Relaxed structures: I4/mcm Ta2Si(112) on Fm-3m Ag(111)

1 cell of Ta2Si(112) on 6 of Ag(111), with [11-1] along [1-21]; the film is strained by −0.5% and −0.6% in the plane and +0.4% along its normal. The learned potential PET-MAD placed the film on the substrate, for up to three pairs of terminations. DFT then relaxed up to 6 Å on each side of the interface, with the rest of the substrate held and the rest of the film rigid, and the same atoms of each slab alone.

The interface (30 Ag, 12 Si and 24 Ta atoms), relaxed in r2SCAN+rVV10:
66
Lattice="0 5.0002 0 -8.6606 0 0 0 0 38.4" pbc="T T F"
Ag -8.659 1.666 7.639
Ag -5.772 1.666 7.639
Ag -2.886 1.666 7.639
Ag -7.216 4.166 7.639
Ag -4.329 4.166 7.639
Ag -1.442 4.166 7.639
Ag -7.216 2.496 9.998
Ag -4.329 2.496 9.998
Ag -1.442 2.496 9.998
Ag -8.659 4.996 9.998
Ag -5.773 4.996 9.998
Ag -2.886 4.996 9.998
Ag -7.217 0.833 12.348
Ag -4.33 0.833 12.348
Ag -1.443 0.833 12.348
Ag -5.774 3.334 12.348
Ag -2.887 3.334 12.348
Ag 0 3.334 12.348
Ag -5.773 1.665 14.746
Ag -2.864 1.68 14.687
Ag -0.026 1.681 14.681
Ag -7.203 4.198 14.696
Ag -4.337 4.196 14.704
Ag -1.44 4.17 14.705
Ag -2.848 0.044 17.04
Ag -0.01 0.045 17.032
Ag -7.291 2.536 16.974
Ag -4.268 2.529 16.988
Ag -1.446 2.583 17.173
Ag -5.762 4.956 17.295
Ta -5.809 2.517 19.278
Si -3.609 1.145 19.373
Si -8.018 1.159 19.378
Ta -2.894 3.634 19.602
Ta -0.075 3.646 19.606
Ta -5.816 4.976 20.325
Ta -1.484 1.222 20.919
Si -8.005 4.946 21.737
Si -3.622 4.943 21.734
Ta -7.24 2.416 21.763
Ta -4.387 2.413 21.758
Ta -1.482 3.632 22.441
Ta -5.816 4.959 23.222
Ta -2.896 1.201 23.938
Ta -0.073 1.195 23.936
Si -7.982 3.692 23.94
Si -3.647 3.696 23.928
Ta -5.791 2.371 24.668
Ta -1.506 3.738 25.413
Si -3.647 2.443 26.125
Si -7.982 2.458 26.117
Ta -4.449 4.944 26.108
Ta -7.188 4.961 26.112
Ta -1.481 1.159 26.803
Ta -5.814 2.548 27.584
Si -7.963 1.196 28.275
Si -3.668 1.19 28.271
Ta -2.898 3.724 28.299
Ta -0.073 3.731 28.297
Ta -5.815 4.949 29.125
Ta -1.486 1.265 29.701
Ta -7.218 2.624 30.298
Ta -4.405 2.617 30.299
Si -7.95 0.085 30.681
Si -3.683 0.081 30.685
Ta -1.487 3.733 30.822

The strained slab of I4/mcm Ta2Si(112) alone (12 Si and 24 Ta atoms), relaxed in r2SCAN+rVV10:
36
Lattice="0 5.0002 0 -8.6606 0 0 0 0 25.6" pbc="T T F"
Ta -5.81 2.524 7.04
Si -8 1.173 7.125
Si -3.618 1.172 7.121
Ta -2.88 3.627 7.5
Ta -0.076 3.628 7.502
Ta -5.809 4.999 8.07
Ta -1.479 1.263 8.654
Si -7.993 0.018 9.528
Si -3.623 0.019 9.527
Ta -7.237 2.493 9.506
Ta -4.378 2.495 9.5
Ta -1.477 3.679 10.229
Ta -5.811 0.02 11.006
Ta -2.884 1.256 11.717
Ta -0.075 1.251 11.715
Si -7.973 3.747 11.712
Si -3.646 3.752 11.7
Ta -5.787 2.437 12.435
Ta -1.502 3.804 13.18
Ta -7.184 0.026 13.879
Ta -4.444 0.01 13.876
Si -7.978 2.524 13.885
Si -3.642 2.509 13.892
Ta -1.476 1.225 14.57
Ta -5.81 2.614 15.351
Si -7.958 1.262 16.042
Si -3.663 1.256 16.038
Ta -2.894 3.79 16.066
Ta -0.069 3.797 16.064
Ta -5.811 0.015 16.892
Ta -1.482 1.331 17.468
Ta -7.213 2.69 18.065
Ta -4.4 2.683 18.066
Si -7.945 0.151 18.448
Si -3.678 0.147 18.452
Ta -1.483 3.799 18.589

The interface (30 Ag, 12 Si and 24 Ta atoms), relaxed in r2SCAN+rVV10:
66
Lattice="0 5.0002 0 -8.6606 0 0 0 0 38.4" pbc="T T F"
Ag -8.659 1.666 7.383
Ag -5.772 1.666 7.383
Ag -2.886 1.666 7.383
Ag -7.216 4.166 7.383
Ag -4.329 4.166 7.383
Ag -1.442 4.166 7.383
Ag -7.216 2.496 9.742
Ag -4.329 2.496 9.742
Ag -1.442 2.496 9.742
Ag -8.659 4.996 9.742
Ag -5.773 4.996 9.742
Ag -2.886 4.996 9.742
Ag -7.217 0.833 12.092
Ag -4.33 0.833 12.092
Ag -1.443 0.833 12.092
Ag -5.774 3.334 12.092
Ag -2.887 3.334 12.092
Ag 0 3.334 12.092
Ag -8.641 1.676 14.428
Ag -2.916 1.675 14.427
Ag -1.447 4.179 14.4
Ag -5.779 1.615 14.498
Ag -7.182 4.134 14.455
Ag -4.371 4.135 14.455
Ag -1.454 2.502 16.74
Ag -8.64 4.986 16.682
Ag -2.918 4.987 16.686
Ag -7.166 2.503 16.849
Ag -4.403 2.505 16.846
Ag -5.791 4.703 18.183
Si -7.917 1.023 18.907
Si -3.665 1.017 18.906
Ta -2.825 3.508 19.127
Ta -0.098 3.514 19.126
Ta -5.79 2.343 19.785
Ta -1.46 0.97 20.311
Si -7.969 2.181 21.175
Si -3.615 2.173 21.178
Ta -7.203 4.688 21.161
Ta -4.379 4.68 21.159
Ta -1.463 3.532 21.87
Ta -5.798 2.182 22.645
Ta -2.874 0.938 23.337
Ta -0.046 0.957 23.334
Si -3.632 3.441 23.345
Si -7.954 3.461 23.352
Ta -5.767 4.756 24.073
Ta -1.481 3.389 24.818
Ta -7.177 2.226 25.549
Ta -4.416 2.169 25.529
Si -7.968 4.709 25.534
Si -3.613 4.691 25.549
Ta -1.464 0.991 26.213
Ta -5.794 4.613 27.027
Si -7.925 0.93 27.715
Si -3.661 0.922 27.72
Ta -2.878 3.397 27.715
Ta -0.052 3.407 27.708
Ta -5.79 2.232 28.45
Ta -1.461 0.897 29.06
Ta -7.187 4.586 29.867
Ta -4.397 4.577 29.868
Si -8.048 2.096 30.05
Si -3.535 2.083 30.069
Ta -1.466 3.579 30.264
Ta -5.797 2.237 31.095

The strained slab of I4/mcm Ta2Si(112) alone (12 Si and 24 Ta atoms), relaxed in r2SCAN+rVV10:
36
Lattice="0 5.0002 0 -8.6606 0 0 0 0 25.6" pbc="T T F"
Si -7.898 1.014 6.67
Si -3.7 1.001 6.666
Ta -2.826 3.5 6.955
Ta -0.123 3.51 6.963
Ta -5.796 2.32 7.609
Ta -1.47 0.931 8.059
Ta -7.216 4.62 8.923
Ta -4.379 4.613 8.923
Si -7.99 2.115 8.962
Si -3.607 2.109 8.966
Ta -1.468 3.5 9.668
Ta -5.805 2.13 10.418
Ta -2.885 0.893 11.125
Ta -0.05 0.913 11.12
Si -7.959 3.415 11.138
Si -3.641 3.395 11.13
Ta -5.774 4.707 11.855
Ta -1.489 3.34 12.599
Ta -4.424 2.12 13.31
Ta -7.185 2.178 13.33
Si -3.621 4.642 13.33
Si -7.976 4.661 13.315
Ta -1.472 0.942 13.994
Ta -5.801 4.564 14.809
Si -7.933 0.881 15.497
Si -3.669 0.874 15.501
Ta -2.886 3.349 15.497
Ta -0.06 3.358 15.489
Ta -5.797 2.183 16.231
Ta -1.468 0.848 16.841
Ta -7.195 4.538 17.649
Ta -4.405 4.528 17.649
Si -8.056 2.047 17.832
Si -3.543 2.034 17.85
Ta -1.474 3.53 18.045
Ta -5.804 2.188 18.876

The interface (30 Ag, 12 Si and 24 Ta atoms), relaxed in r2SCAN+rVV10:
66
Lattice="0 5.0002 0 -8.6606 0 0 0 0 38.4" pbc="T T F"
Ag -8.659 1.666 7.578
Ag -5.772 1.666 7.578
Ag -2.886 1.666 7.578
Ag -7.216 4.166 7.578
Ag -4.329 4.166 7.578
Ag -1.442 4.166 7.578
Ag -7.216 2.496 9.938
Ag -4.329 2.496 9.938
Ag -1.442 2.496 9.938
Ag -8.659 4.996 9.938
Ag -5.773 4.996 9.938
Ag -2.886 4.996 9.938
Ag -7.217 0.833 12.287
Ag -4.33 0.833 12.287
Ag -1.443 0.833 12.287
Ag -5.774 3.334 12.287
Ag -2.887 3.334 12.287
Ag 0 3.334 12.287
Ag -2.883 1.721 14.585
Ag -0.007 1.725 14.581
Ag -7.177 4.128 14.578
Ag -4.369 4.131 14.58
Ag -5.776 1.607 14.817
Ag -1.445 4.185 14.825
Ag -8.298 0.171 16.805
Ag -3.248 0.165 16.817
Ag -1.443 2.197 17.123
Ag -7.238 2.696 17.099
Ag -4.308 2.692 17.091
Ag -5.775 0.327 17.821
Ta -1.434 4.421 18.715
Ta -5.763 2.818 19.485
Ta -2.893 1.728 19.849
Ta -8.639 1.719 19.855
Si -7.866 4.224 19.853
Si -3.663 4.232 19.852
Ta -5.766 0.467 20.737
Ta -1.435 4.092 21.397
Si -7.971 0.433 22.101
Si -3.557 0.441 22.094
Ta -7.186 2.955 22.149
Ta -4.339 2.964 22.147
Ta -1.433 1.703 22.836
Ta -5.759 0.392 23.587
Si -7.917 1.666 24.333
Si -3.612 1.684 24.318
Ta -0.06 4.144 24.313
Ta -2.821 4.201 24.333
Ta -5.74 2.988 25.048
Ta -1.455 1.621 25.792
Ta -7.149 0.399 26.499
Ta -4.387 0.415 26.494
Si -7.943 2.899 26.492
Si -3.585 2.914 26.497
Ta -1.43 4.203 27.214
Ta -5.763 2.8 27.922
Si -7.899 4.157 28.649
Si -3.629 4.166 28.644
Ta -0.023 1.642 28.685
Ta -2.847 1.654 28.682
Ta -5.763 0.385 29.475
Ta -1.436 3.993 30.022
Ta -7.097 2.747 30.647
Ta -4.424 2.759 30.647
Si -7.969 0.241 30.921
Si -3.554 0.252 30.919

The strained slab of I4/mcm Ta2Si(112) alone (12 Si and 24 Ta atoms), relaxed in r2SCAN+rVV10:
36
Lattice="0 5.0002 0 -8.6606 0 0 0 0 25.6" pbc="T T F"
Ta -1.433 3.994 6.687
Ta -5.763 2.782 7.542
Si -7.857 4.24 7.728
Si -3.671 4.247 7.724
Ta -2.845 1.743 7.897
Ta -0.022 1.736 7.901
Ta -5.766 0.417 8.668
Ta -1.435 4.095 9.338
Si -7.967 0.427 10.066
Si -3.561 0.434 10.059
Ta -7.19 2.95 10.087
Ta -4.334 2.956 10.084
Ta -1.432 1.701 10.81
Ta -5.759 0.383 11.531
Si -7.917 1.656 12.289
Si -3.611 1.674 12.274
Ta -0.059 4.134 12.27
Ta -2.82 4.191 12.289
Ta -5.74 2.978 13.004
Ta -1.455 1.611 13.749
Si -7.943 2.889 14.448
Ta -7.148 0.389 14.456
Ta -4.387 0.405 14.451
Si -3.584 2.905 14.454
Ta -1.429 4.193 15.171
Ta -5.762 2.791 15.879
Ta -2.847 1.644 16.639
Ta -0.022 1.632 16.641
Si -7.898 4.147 16.606
Si -3.628 4.156 16.6
Ta -5.763 0.375 17.432
Ta -1.436 3.983 17.979
Ta -7.096 2.737 18.604
Ta -4.424 2.749 18.604
Si -7.969 0.231 18.877
Si -3.553 0.242 18.876
